Relaxed structures: OsTa on amorphous SiO2

The learned potential PET-MAD made the oxide and the electrode by melting and quenching. DFT then relaxed the atoms toward forces of 0.1 eV/Å.

A periodic stack of oxide and electrode (O68Os38Si34Ta37), relaxed in r2SCAN:
177
Lattice="10.5 0 0 0 10.5 0 0 0 25.9968" pbc="T T T"
Si 2.435 7.635 0.079
O 5.326 10.414 0.052
O 1.968 6.077 0.268
O 4.023 7.978 0.281
O 8.482 3.597 0.362
O 8.85 9.587 0.587
Si 2.993 2.756 0.774
O 6.588 8.246 0.865
Si 5.144 9.013 0.859
O 1.681 8.781 0.962
O 6.524 1.98 1.181
O 2.342 1.509 1.564
Si 7.89 2.749 1.649
Si 7.91 8.81 1.636
O 3.712 3.748 1.834
O 8.892 1.631 2.307
O 8.781 7.587 2.292
O 4.821 9.438 2.391
Si 1.34 9.103 2.518
O 10.389 9.834 2.648
O 7.451 3.844 2.792
O 7.347 9.76 2.858
O 1.468 7.57 3.081
Si 2.127 1.267 3.155
Si 9.792 0.721 3.348
O 2.321 10.148 3.315
Si 3.618 3.775 3.447
O 0.62 1.647 3.595
Si 5.871 9.696 3.605
O 2.565 4.993 3.753
Si 8.96 6.983 3.762
O 3.072 2.321 3.946
Si 2.386 6.58 3.974
O 3.852 7.196 3.991
O 5.098 3.971 4.072
O 10.136 5.881 4.089
Si 6.685 3.609 4.212
O 7.581 6.407 4.301
O 5.308 0.344 4.581
O 5.961 8.428 4.602
O 7.096 2.148 4.707
O 9.274 0.287 4.822
O 9.662 7.996 4.979
Si 4.796 7.548 5.247
Si 0.072 6.673 5.495
O 1.705 6.816 5.469
O 7.13 4.395 5.649
O 5.465 6.147 5.761
Si 7.197 6.15 5.916
Si 5.48 0.597 6.236
Os 10.234 1.747 6.365
O 3.913 8.198 6.437
Ta 7.743 2.195 6.607
Ta 9.19 9.552 6.619
O 10.22 5.786 6.761
Ta 5.217 4.472 7.241
Ta 0.302 4.013 7.543
Ta 2.644 6.858 7.594
Ta 2.037 1.568 7.733
Os 7.698 7.604 7.69
Os 4.842 1.861 8.018
Os 7.105 10.431 7.96
Os 2.774 4.188 8.062
Os 0.713 9.609 8.139
Ta 4.66 9.178 8.238
Ta 9.613 1.506 8.708
Ta 9.911 6.917 8.778
Os 4.628 6.192 9.036
Os 7.178 2.703 9.059
Ta 7.19 5.445 9.067
Os 3.28 0.359 9.615
Os 9.592 4.244 9.741
Os 2.314 8.166 9.671
Os 6.341 8.177 9.796
Ta 8.761 9.373 9.855
Ta 4.486 3.543 10.06
Ta 1.304 2.897 10.264
Ta 2.038 5.602 10.25
Ta 0.911 0.013 10.512
Ta 6.11 0.67 10.644
Os 8.242 6.615 11.114
Os 9.166 1.7 11.209
Os 0.225 7.755 11.327
Ta 7.461 3.73 11.484
Ta 4.275 8.69 11.461
Ta 5.206 5.884 11.718
Ta 3.336 1.245 11.949
Os 7.018 9.036 12.121
Ta 10.251 5.038 12.179
Os 5.256 2.875 12.423
Os 2.744 4.071 12.385
Ta 9.713 9.949 12.619
Os 0.917 1.849 12.692
Os 2.152 9.255 12.779
Os 7.456 1.204 13.073
Ta 2.053 6.46 13.247
Os 7.397 5.327 13.486
Os 9.02 7.443 13.502
Os 9.157 3.28 13.748
Ta 5.187 0.084 13.852
Ta 5.977 7.5 14.007
Os 4.821 5.159 14.306
Os 6.524 3.058 14.608
Ta 3.784 2.638 14.707
Ta 1.11 3.608 14.707
Ta 7.883 9.513 14.688
Ta 1.932 0.5 14.752
Os 9.723 0.905 14.775
Ta 3.396 8.486 15.032
Ta 0.349 8.589 15.04
Ta 9.835 5.664 15.169
Os 2.057 6.513 15.889
Os 7.019 0.987 16.241
Os 7.072 5.144 16.16
Os 5.871 8.809 16.224
Os 4.379 0.543 16.269
Ta 8.74 3.017 16.385
Os 8.265 7.658 16.416
Os 3.173 4.228 16.625
Ta 4.842 6.336 16.609
Os 0.786 1.404 16.907
Ta 5.595 3.213 16.977
Ta 9.305 10.272 17.129
Os 0.764 3.951 17.203
Os 0.211 7.678 17.285
Ta 1.994 9.695 17.332
Os 9.284 5.417 17.572
O 3.361 9.876 19.694
O 7.973 0.434 20.045
O 3.401 2.254 19.953
O 4.792 4.716 19.983
O 5.013 7.47 20.052
O 9.988 9.162 20.334
O 5.915 2.392 20.395
Si 2.985 0.803 20.538
Si 4.575 9.003 20.467
O 5.68 10.196 20.53
Si 4.523 3.233 20.641
O 1.386 0.681 20.721
Si 6.628 1.003 20.793
Si 5.014 6.053 20.922
Si 8.666 9.848 21.047
Si 0.451 10.044 21.362
O 7.583 8.877 21.773
O 6.352 5.738 21.854
O 3.759 0.77 21.989
O 3.753 6.055 21.959
O 4.042 8.75 21.984
O 9.638 0.171 22.116
O 4.063 3.51 22.188
O 7.215 1.286 22.299
O 1.279 9.126 22.381
Si 4.155 10.029 22.979
Si 3.747 4.859 23.07
Si 6.926 8.818 23.283
Si 6.397 5.856 23.516
O 5.715 9.926 23.468
O 8.591 3.173 23.697
O 6.223 7.447 23.704
Si 7.699 1.821 23.752
O 2.354 4.867 23.883
O 5.045 5.106 24.047
Si 1.571 9.28 23.962
O 2.993 10.092 24.119
O 8.244 8.916 24.2
O 7.704 5.401 24.384
O 1.938 7.833 24.547
O 6.32 2.008 24.57
O 8.618 0.885 24.692
O 0.26 9.862 24.713
Si 8.8 4.272 24.887
O 10.333 4.88 24.937
Si 9.17 9.929 25.039
Si 1.45 4.877 25.247
O 4.157 2.235 25.801
Si 5.599 1.515 25.923
O 1.794 3.486 25.989

A periodic stack of oxide and electrode (O68Os38Si34Ta37), relaxed in r2SCAN:
177
Lattice="10.5 0 0 0 10.5 0 0 0 27.1239" pbc="T T T"
O 3.36 0.369 0.074
O 2.581 3.853 0.602
O 9.909 7.777 0.746
O 5.126 9.086 0.826
Si 0.374 6.516 1.073
Si 6.433 8.237 1.165
O 7.741 9.19 1.248
O 10.024 5.136 1.266
Si 3.939 10.045 1.315
O 10.071 10.312 1.64
Si 9.262 8.918 1.717
O 1.588 1.616 1.796
O 2.743 9.074 1.806
Si 2.292 3.083 2.032
O 9.678 2.469 2.144
O 4.615 0.595 2.324
Si 0.129 1.147 2.356
Si 10.122 4.012 2.436
O 1.22 6.968 2.384
O 6.201 7.487 2.585
O 1.194 3.959 2.856
Si 2.431 7.907 2.899
O 3.574 2.862 2.97
O 3.706 6.912 3.117
O 9.229 8.327 3.216
Si 4.404 1.585 3.582
O 9.159 4.579 3.558
Si 5.056 7.558 3.762
O 0.257 0.778 3.939
O 5.83 2.239 4.046
O 2.114 8.735 4.257
O 4.626 9.036 4.265
O 3.606 0.736 4.714
Si 8.898 8.216 4.783
Si 8.675 5.024 4.996
O 7.146 4.465 5.134
O 5.582 6.809 5.11
Si 3.246 9.641 5.113
O 8.992 6.61 5.181
O 7.379 8.605 5.157
Si 6.626 2.89 5.295
Si 0.251 0.151 5.42
O 9.847 9.306 5.531
O 8.04 2.135 5.625
O 9.626 4.196 6.097
O 1.723 10.349 6.055
Si 6.429 7.726 6.194
O 10.259 1.408 6.426
O 5.689 2.676 6.579
O 3.592 8.94 6.606
Si 9.078 2.608 6.826
Ta 10.236 5.095 7.938
Os 2.125 9.542 8.005
Os 2.339 5.266 8.053
Ta 4.165 7.644 8.194
Ta 0.711 1.407 8.392
Ta 6.293 2.65 8.404
Os 6.652 8.069 8.414
Ta 7.1 5.593 8.614
Os 9.214 7.441 8.59
Ta 1.3 7.346 8.853
Os 4.724 4.619 9.033
Os 8.816 3.312 9.054
Os 2.288 3.197 9.44
Ta 8.199 0.905 9.853
Ta 5.388 10.104 9.902
Os 2.536 0.529 9.995
Ta 10.489 9.36 10.139
Os 4.564 2.119 10.155
Os 3.31 8.571 10.429
Ta 3.041 5.727 10.643
Os 7.732 9.053 10.586
Ta 9.01 6.295 10.714
Os 0.28 1.813 10.756
Ta 5.709 7.008 10.81
Os 0.553 4.496 11.052
Ta 6.093 4.201 11.184
Os 0.893 7.289 11.584
Ta 8.854 3.333 11.919
Ta 2.92 2.861 12.126
Ta 6.564 1.516 12.217
Os 4.198 0.186 12.316
Ta 1.534 10.237 12.304
Ta 9.203 0.481 12.459
Os 3.387 7.621 12.754
Os 9.322 8.447 12.828
Ta 6.322 9.105 12.811
Os 1.964 5.299 13.147
Os 7.239 6.642 13.103
Ta 4.689 5.444 13.32
Os 9.71 5.539 13.33
Os 0.581 2.853 13.372
Os 4.984 2.634 13.824
Os 7.148 4.114 13.808
Ta 0.961 7.586 14.198
Os 2.549 1.252 14.314
Os 3.008 9.18 14.635
Ta 8.914 2.326 14.733
Os 7.785 10.319 14.66
Ta 0.25 10.391 14.821
Ta 5.046 0.207 15.022
Ta 2.937 3.662 15.101
Ta 5.948 7.568 15.243
Os 0.585 4.841 15.334
Ta 8.843 7.927 15.344
Ta 3.149 6.583 15.632
Os 5.273 4.678 15.916
Ta 8.355 5.006 15.913
Ta 6.566 2.217 16.16
Os 0.656 2.412 16.256
Os 1.26 8.921 16.738
Ta 2.536 0.683 16.799
Os 9.343 0.252 16.985
Os 0.166 6.582 17.113
Os 4.112 8.782 17.078
Ta 7.041 9.485 17.196
Os 8.668 2.659 17.492
Os 2.659 4.86 17.501
Os 5.022 0.717 17.602
Os 7.82 7.069 17.665
Ta 5.256 6.591 17.853
Ta 4.814 3.412 18.018
Ta 0.173 4.18 18.061
Os 7.102 4.579 18.111
Ta 2.36 7.238 18.355
Ta 9.762 8.599 18.432
O 0.155 3.314 20.05
O 2.397 2.018 20.697
O 4.902 0.812 20.856
O 5.997 5.629 20.893
O 10.259 8.42 21.029
Si 0.85 2.136 21.072
O 0.158 0.673 21.16
Si 3.876 2.025 21.343
O 4.529 3.49 21.314
O 8.568 4.226 21.39
Si 10.169 4.23 21.389
O 0.195 5.755 21.538
Si 7.425 5.352 21.698
O 8.256 6.739 21.83
Si 9.839 7.078 21.948
Si 0.04 9.782 21.996
Si 5.161 4.783 22.061
O 0.477 3.154 22.325
Si 4.83 0.164 22.375
O 4.064 9.242 22.488
O 1.43 9.505 22.778
O 3.791 1.385 22.857
O 6.564 4.635 22.931
O 9.197 9.739 22.932
O 4.023 5.457 22.956
O 6.194 0.228 23.231
O 10.107 7.467 23.517
Si 2.801 9.009 23.508
O 2.746 7.457 23.951
Si 9.132 8.624 24.171
O 10.298 1.553 24.269
Si 3.806 6.283 24.344
O 7.786 7.81 24.543
O 5.226 6.949 24.78
O 3.097 9.879 24.818
Si 6.283 0.373 24.864
O 7.75 0.971 25.264
Si 9.363 0.731 25.38
O 4.991 1.23 25.354
O 2.287 1.787 25.356
Si 6.418 7.824 25.446
O 9.591 9.597 25.397
Si 0.745 2.24 25.472
O 3.21 5.254 25.451
O 6.059 9.399 25.468
Si 3.457 0.716 25.652
O 0.888 3.846 25.693
Si 2.028 4.756 26.468
O 10.224 1.495 26.577
O 1.371 6.156 26.968
O 6.651 7.295 26.962

A periodic stack of oxide and electrode (O68Os38Si34Ta37), relaxed in r2SCAN:
177
Lattice="10.5 0 0 0 10.5 0 0 0 27.1737" pbc="T T T"
O 0.595 1.922 0.305
Si 2.731 5.234 0.285
Si 1.265 9.382 0.568
O 1.216 5.353 0.877
Si 0.073 6.51 0.899
O 0.787 7.942 1.058
O 3.66 4.389 1.337
Si 3.763 2.755 1.396
O 6.306 8.35 1.383
Si 1.042 1.504 1.817
O 1.281 10.4 1.821
O 5.061 2.132 2.127
O 9.537 6.443 2.138
O 2.429 2.248 2.166
O 6.921 0.213 2.567
Si 6.72 9.085 2.758
O 10.356 1.86 2.861
Si 6.063 1.456 3.187
O 8.127 8.415 3.321
Si 9.213 7.19 3.541
O 5.358 8.94 3.665
O 6.941 2.691 3.806
O 0.192 7.442 4.282
Si 10.255 2.344 4.402
O 10.082 3.959 4.42
O 2.954 10.463 4.422
O 5.333 0.83 4.51
O 8.475 6.098 4.486
Si 4.493 9.912 4.657
O 4.344 3.886 4.767
O 2.125 5.446 5.002
O 1.151 1.916 5.07
O 8.886 1.801 5.178
Si 7.548 2.749 5.297
Si 9.293 5.018 5.365
Si 3.634 5.17 5.534
Si 1.09 6.673 5.456
Si 2.249 0.856 5.612
O 4.37 6.569 5.711
Si 4.527 2.95 6.127
O 8.097 4.112 6.055
O 4.379 9.151 6.062
O 3.491 1.742 6.273
O 6.182 2.633 6.342
O 10.4 5.82 6.251
O 2.076 7.671 6.267
O 1.491 10.465 6.692
Si 3.761 7.772 6.756
O 3.906 4.269 7.017
Ta 7.277 2.832 8.323
Ta 0.565 9.962 8.324
Os 9.154 8.005 8.595
Os 8.585 0.487 8.849
Os 1.88 2.653 8.98
Os 1.028 5.189 8.996
Os 4.377 7.465 9.017
Os 1.651 7.743 9.007
Os 6.67 9.001 8.973
Ta 3.628 4.891 9.138
Os 9.837 2.638 9.216
Os 5.912 0.962 9.332
Ta 7.196 6.406 9.604
Ta 3.573 9.845 9.588
Os 5.825 3.714 10.155
Os 8.765 4.34 10.64
Ta 10.12 6.644 10.581
Ta 0.852 1.065 10.681
Ta 3.702 2.147 10.659
Ta 8.732 9.154 10.694
Ta 8.355 1.553 11.23
Ta 1.296 4.086 11.202
Os 1.05 9.026 11.189
Os 5.318 6.054 11.328
Ta 2.86 7.118 11.261
Ta 5.672 8.711 11.288
Os 6.01 0.782 11.754
Ta 7.705 6.841 12.386
Ta 3.009 10.323 12.361
Ta 6.914 3.882 12.463
Ta 3.794 4.524 12.726
Os 1.908 2.23 13.016
Ta 10.322 0.135 13.147
Os 9.621 5.26 13.134
Os 9.999 7.924 13.088
Ta 9.881 2.748 13.215
Os 1.641 5.945 13.25
Ta 7.709 9.56 13.312
Os 4.659 2.099 13.354
Os 4.146 7.677 13.541
Os 5.236 9.996 13.917
Os 5.887 5.955 14.087
Ta 1.74 8.508 14.16
Ta 7.269 1.657 14.319
Os 3.076 3.096 15.139
Os 5.656 3.761 15.085
Ta 8.26 4.369 15.129
Os 7.923 7.273 15.064
Ta 3.153 5.832 15.447
Ta 0.719 3.841 15.458
Ta 1.473 0.796 15.64
Ta 0.019 6.573 15.58
Ta 9.685 9.328 15.663
Os 3.515 9.557 15.701
Os 9.414 1.486 15.861
Os 7.117 10.1 15.884
Ta 5.506 7.909 15.994
Ta 4.886 1.329 16.168
Ta 1.881 8.224 17.234
Os 7.376 3.387 17.289
Ta 7.366 6.063 17.392
Ta 4.763 4.114 17.53
Os 2.456 2.838 17.612
Os 9.617 4.857 17.572
Os 3.91 6.598 17.729
Os 2.662 0.296 17.901
Os 10.091 7.377 17.934
Os 8.05 8.859 17.886
Os 5.174 9.754 17.877
Ta 10.379 2.475 18.047
Ta 1.649 5.238 17.976
Ta 7.557 0.92 18.156
Ta 0.117 10.175 18.268
Os 4.751 1.808 18.645
Os 5.996 7.604 18.736
O 6.437 1.683 19.901
Si 9.333 0.994 20.231
O 10.176 2.502 20.363
O 10.485 10.228 20.596
O 0.299 7.521 21.034
O 0.865 4.829 21.167
Si 6.726 1.203 21.418
O 8.346 1.044 21.545
Si 0.043 3.468 21.614
O 5.924 10.299 21.603
Si 0.107 9.001 21.709
Si 0.879 6.283 21.927
O 9.251 3.984 22.488
O 2.351 6.728 22.453
O 9.19 9.007 22.464
O 0.911 2.534 22.625
O 6.259 2.17 22.654
O 4.081 8.706 22.708
O 1.407 9.157 22.708
Si 5.403 9.585 22.956
O 10.436 6.157 23.246
Si 2.637 8.162 23.18
O 6.657 8.654 23.449
Si 8.226 9.01 23.742
Si 9.63 4.869 23.815
O 5.023 0.295 23.995
Si 5.634 1.816 24.112
Si 0.824 2.546 24.243
O 8.229 10.488 24.386
O 4.631 2.994 24.569
O 0.167 3.968 24.688
O 8.403 5.386 24.726
O 2.687 7.969 24.797
O 8.845 7.978 24.804
O 10.428 1.384 24.884
O 2.264 2.235 24.852
O 6.648 1.748 25.375
Si 3.423 2.998 25.639
Si 8.521 6.691 25.702
Si 7.609 0.529 25.78
O 2.863 4.461 26.036
O 4.963 8.306 26.145
Si 3.391 8.049 26.256
Si 10.268 0.989 26.434
O 7.172 7.014 26.518
O 6.994 9.758 26.533
O 0.234 9.951 26.631
O 9.75 6.409 26.699
O 8.709 1.136 26.786
Si 6.355 8.349 26.945
O 3.805 2.236 27.025
O 2.735 9.27 27.089
O 3.242 6.72 27.159

A periodic stack of oxide and electrode (O68Os38Si34Ta37), relaxed in r2SCAN:
177
Lattice="10.5 0 0 0 10.5 0 0 0 26.5068" pbc="T T T"
O 3.677 8.435 0.182
Si 7.634 3.767 0.272
O 6.396 4.792 0.319
O 0.278 2.432 0.66
Si 4.893 5.139 0.783
O 8.989 4.416 0.865
O 2.846 2.065 1.063
O 8.578 8.682 1.104
O 7.343 2.455 1.171
O 1.041 4.848 1.369
Si 10.337 3.764 1.46
O 4.832 6.545 1.594
Si 3.727 7.728 1.655
O 4.419 3.994 1.802
O 2.29 7.1 2.041
O 5.146 1.445 2.076
Si 3.92 2.51 2.157
O 10.149 6.857 2.292
Si 1.087 6.109 2.391
Si 9.444 8.3 2.404
Si 6.632 1.904 2.504
O 0.144 9.321 2.729
O 4.109 8.807 2.788
O 10.121 3.467 3.052
O 7.564 0.764 3.189
O 1.429 0.887 3.532
O 8.369 8.408 3.623
O 3.356 2.577 3.668
O 6.387 3.056 3.66
O 7.627 5.883 3.784
O 1.205 5.434 3.873
Si 0.537 10.15 4.054
Si 4.62 8.944 4.316
Si 0.324 4.148 4.357
Si 7.371 7.407 4.354
O 5.875 7.907 4.482
Si 2.222 1.861 4.565
O 5.107 10.467 4.605
O 9.711 0.23 4.718
Si 8.241 0.729 4.681
O 1.235 3.053 5.116
Si 6.779 2.956 5.223
Si 8.172 5.351 5.247
O 8.234 2.252 5.253
O 9.639 4.736 5.32
O 1.187 9.352 5.285
O 3.545 8.698 5.466
O 2.762 0.9 5.741
O 7.344 10.382 5.738
O 6.984 4.423 5.872
O 8.013 6.907 5.852
Si 5.811 0.375 6.008
O 5.791 2.022 6.123
Si 2.484 9.769 6.242
O 5.317 10.196 7.382
Os 7.542 6.906 7.933
Ta 5.62 5.46 8.447
Ta 3.534 9.962 8.741
Ta 6.545 9.121 8.754
Ta 7.365 2.255 8.885
Ta 0.668 5.147 8.877
Os 3.907 7.347 8.99
Os 1.376 7.822 8.962
Ta 0.623 10.354 9.085
Os 9.78 2.758 9.383
Ta 9.273 7.819 9.438
Ta 3.618 2.546 9.512
Os 8.554 10.479 9.641
Ta 8.39 4.953 9.787
Os 5.746 3.799 10.256
Ta 3.336 5.344 10.425
Os 1.458 3.321 10.685
Os 2.479 0.626 10.808
Ta 6.09 6.752 10.864
Os 4.985 9.255 10.872
Os 0.646 6.146 11.121
Ta 2.603 8.11 11.183
Os 8.002 2.41 11.318
Os 0.117 9.061 11.356
Ta 5.69 1.181 11.491
Os 10.33 1.227 11.519
Ta 7.607 9.175 11.613
Os 8.681 6.622 11.756
Os 3.758 2.769 12.14
Ta 10.022 3.856 12.45
Ta 7.423 4.585 12.818
Ta 4.771 5.046 12.872
Os 8.334 0.616 13.144
Ta 2.079 5.049 13.094
Os 1.537 2.087 13.248
Ta 3.42 0.174 13.27
Os 1.389 7.844 13.431
Os 6.711 7.29 13.525
Ta 4.139 7.73 13.488
Os 9.177 8.432 13.64
Os 5.939 9.9 13.559
Os 6.264 2.392 13.976
Os 10.189 5.947 14.029
Ta 0.472 10.249 13.95
Ta 3.952 3.267 15.034
Ta 9.308 1.816 15.09
Os 0.724 3.719 15.11
Os 8.55 4.275 15.27
Ta 5.936 5.503 15.453
Ta 7.779 9.641 15.49
Ta 4.824 0.371 15.597
Os 2.668 9.073 15.598
Ta 2.814 6.145 15.741
Os 8.135 6.97 15.815
Ta 0.111 7.994 15.835
Os 5.334 8.192 15.773
Ta 1.964 1.446 15.918
Ta 6.634 2.616 16.593
Os 10.412 5.569 16.844
Os 0.372 10.35 16.913
Os 2.182 3.866 17.185
Os 8.543 0.899 17.373
Os 4.216 2.008 17.549
Ta 9.565 3.235 17.627
Os 7.699 5.023 17.716
Ta 4.636 4.794 17.821
Os 3.814 7.206 17.885
Os 8.825 8.867 17.927
Ta 3.132 9.903 17.926
Ta 6.539 7.666 17.971
Ta 6.066 10.454 18.04
Os 1.109 8.113 18.1
Ta 1.874 5.7 18.846
Ta 9.356 6.669 18.868
O 6.222 4.548 19.134
Os 4.868 8.878 19.532
Si 3.762 2.717 19.664
O 10.128 2.953 20.415
O 2.355 2.415 20.453
Si 6.303 3.864 20.587
O 1.399 4.918 20.603
O 7.444 2.7 20.655
O 4.817 3.263 20.868
Si 1.155 3.364 20.961
Si 8.877 2.364 21.313
O 8.844 6.801 21.403
O 0.264 8.995 21.411
O 9.166 0.778 21.495
O 6.697 5.096 21.603
Si 9.903 7.822 22.189
Si 9.99 10.182 22.312
Si 7.589 6.171 22.376
O 1.081 3.006 22.541
O 8.793 3.014 22.783
O 6.797 7.46 22.964
O 9.051 8.997 22.996
O 0.233 6.895 23.218
O 0.389 0.362 23.49
O 8.266 5.445 23.644
O 2.46 4.8 23.744
Si 1.322 3.67 23.967
Si 8.839 3.984 24.052
O 3.408 7.142 24.317
O 5.064 9.166 24.278
Si 6.429 8.217 24.352
O 10.374 4.168 24.518
Si 0.489 7.291 24.784
O 1.236 8.726 24.762
Si 2.83 5.782 24.951
Si 0.641 10.203 24.967
O 1.962 2.792 25.148
O 7.934 3.367 25.238
O 7.516 9.044 25.167
Si 4.331 8.066 25.255
O 5.731 7.191 25.435
O 1.403 6.244 25.586
O 9.59 7.46 25.566
O 9.741 10.126 25.764
O 1.648 0.452 25.95
Si 8.838 8.823 26.028
O 3.822 5.175 26.063
Si 1.68 1.961 26.494

A periodic stack of oxide and electrode (O68Os38Si34Ta37), relaxed in r2SCAN:
177
Lattice="10.5 0 0 0 10.5 0 0 0 27.1845" pbc="T T T"
O 1.113 4.559 0.159
O 4.324 8.159 0.281
O 6.921 10.069 0.415
O 0.726 9.641 0.6
O 9.826 3.05 1.029
Si 5.566 5.108 1.047
O 0.135 7.008 0.968
O 4.07 5.72 1.202
O 6.818 6.216 1.183
Si 3.801 7.304 1.53
Si 0.829 8.343 1.592
O 2.329 7.837 1.898
Si 7.269 10.252 2.001
O 8.884 10.441 2.003
O 6.146 4.309 2.389
Si 9.681 3.543 2.548
O 8.842 4.939 2.649
Si 7.319 5.479 2.585
O 6.52 1.017 2.757
O 4.68 7.56 2.83
O 6.878 8.93 2.857
O 0.133 8.816 2.99
Si 9.964 10.284 3.205
O 0.679 0.881 3.298
O 8.822 2.403 3.264
O 0.641 3.526 3.316
Si 6.026 7.808 3.652
O 6.993 6.496 3.801
Si 6.221 1.362 4.337
Si 0.907 2.2 4.258
O 9.078 0.101 4.55
Si 8.856 1.722 4.741
O 4.819 2.076 4.668
O 2.298 2.09 5.008
O 5.405 8.121 5.121
O 6.29 10.448 5.073
O 7.384 2.142 5.221
O 10.224 2.259 5.418
O 3.761 10.347 5.603
Si 3.649 1.497 5.668
Si 5.189 9.565 5.808
O 3.773 1.984 7.196
O 5.586 9.439 7.332
Ta 2.367 6.854 8.252
O 7.055 0.692 8.717
Ta 9.775 8.118 8.844
Si 5.983 9.805 8.866
Ta 5.557 5.137 8.979
Os 0.093 2.964 9.072
Os 0.058 0.25 9.153
Ta 3.52 1.826 9.162
Ta 8.135 2.454 9.187
Os 9.393 5.292 9.202
Os 7.254 7.613 9.438
Os 1.883 9.007 9.381
Os 4.574 7.536 9.459
Os 3.102 5.337 10.101
Os 0.754 6.494 10.138
Os 3.973 10.081 10.145
Ta 8.304 10.125 10.102
Os 7.465 4.709 10.492
Os 1.934 3.114 10.686
Os 4.768 3.457 10.75
Ta 10.222 1.472 11.364
Ta 5.608 1.105 11.483
Ta 2.963 7.725 11.545
Ta 6.016 8.817 11.492
Os 7.855 2.317 11.624
Ta 8.591 7.331 11.574
Ta 0.3 9.136 11.614
Ta 5.581 6.162 11.696
Ta 10.198 4.407 11.751
Ta 2.543 0.71 12.033
Ta 2.802 4.791 12.737
Os 0.674 6.671 12.892
Ta 8.142 10.15 12.948
Ta 6.172 3.813 12.985
Os 1.213 2.769 13.374
Os 8.34 5.463 13.386
Os 4.005 2.26 13.503
Os 4.451 7.461 13.72
Os 2.216 9.034 13.697
Os 0.217 0.314 13.823
Ta 9.089 2.546 13.95
Ta 4.828 10.175 13.889
Ta 6.973 7.686 14.041
Os 6.717 1.609 14.235
Ta 9.83 8.072 14.49
Os 4.672 5.119 14.623
Ta 0.095 4.927 14.879
Ta 2.292 6.742 15.2
Ta 2.384 0.95 15.264
Os 2.557 3.811 15.372
Os 8.891 0.263 15.5
Ta 6.967 4.389 15.588
Os 3.817 8.966 15.993
Ta 4.889 2.378 16.087
Os 0.188 2.453 16.089
Os 8.354 6.441 16.182
Os 1.052 9.168 16.178
Os 6.224 10.492 16.342
Ta 5.603 6.983 16.586
Os 8.101 2.381 16.783
Ta 8.009 8.855 16.941
Os 4.317 4.709 17.252
Os 1.567 5.255 17.315
Os 9.406 4.494 17.375
Ta 10.459 7.324 17.557
Ta 10.298 0.332 17.738
Os 2.933 0.137 17.775
Ta 2.197 2.604 17.841
Ta 2.957 7.398 17.939
Ta 6.412 3.826 18.408
Ta 5.341 9.126 18.433
Os 4.869 1.796 18.523
Ta 7.258 0.787 18.588
Os 5.137 6.556 19.037
Os 1.363 9.104 18.961
Ta 7.643 6.931 19.058
Os 8.939 9.316 19.298
Si 10.408 4.408 19.482
O 1.016 3.045 19.776
O 7.075 5.059 19.996
O 0.732 5.794 19.984
O 9.35 4.077 20.726
O 8.508 7.434 20.906
O 1.761 0.712 21.021
O 1.638 8.211 21.033
Si 0.958 2.14 21.196
Si 9.206 0.147 21.334
Si 7.869 4.41 21.287
Si 1.268 6.573 21.315
O 9.936 1.657 21.466
O 6.831 3.3 21.824
O 2.55 5.671 21.783
Si 1.395 9.761 21.754
O 10.341 9.739 22.195
O 7.864 0.132 22.294
O 1.648 3.154 22.294
O 0.053 6.538 22.362
Si 8.946 6.824 22.363
O 8.087 5.447 22.489
O 4.219 3.621 22.576
Si 2.74 4.309 22.699
Si 5.723 3.144 23.021
O 2.401 9.876 23
O 5.924 1.582 23.442
Si 7.381 0.856 23.644
O 8.662 7.495 23.815
O 8.566 1.929 23.991
O 1.947 7.663 24.115
O 2.492 4.944 24.2
O 6.111 4.064 24.276
Si 2.247 9.244 24.466
Si 2.665 6.408 24.882
O 7.331 10.449 24.973
O 4.228 6.766 25.104
O 3.644 9.336 25.261
O 1.138 10.084 25.295
Si 8.663 6.934 25.35
Si 9.001 2.202 25.514
O 10.303 3.162 25.601
O 7.57 5.758 25.588
O 6.104 8.407 25.638
Si 6.828 4.323 25.69
O 10.062 6.2 25.753
Si 4.568 8.16 25.88
O 7.766 3.062 26.139
O 8.512 8.3 26.249
Si 7.277 9.368 26.17
O 9.522 0.824 26.296
O 2.062 6.603 26.376
Si 0.55 0.286 26.64
O 5.663 4.362 26.822
Si 0.65 6.068 26.934
O 1.314 1.685 27.107
Si 0.481 3.102 27.078
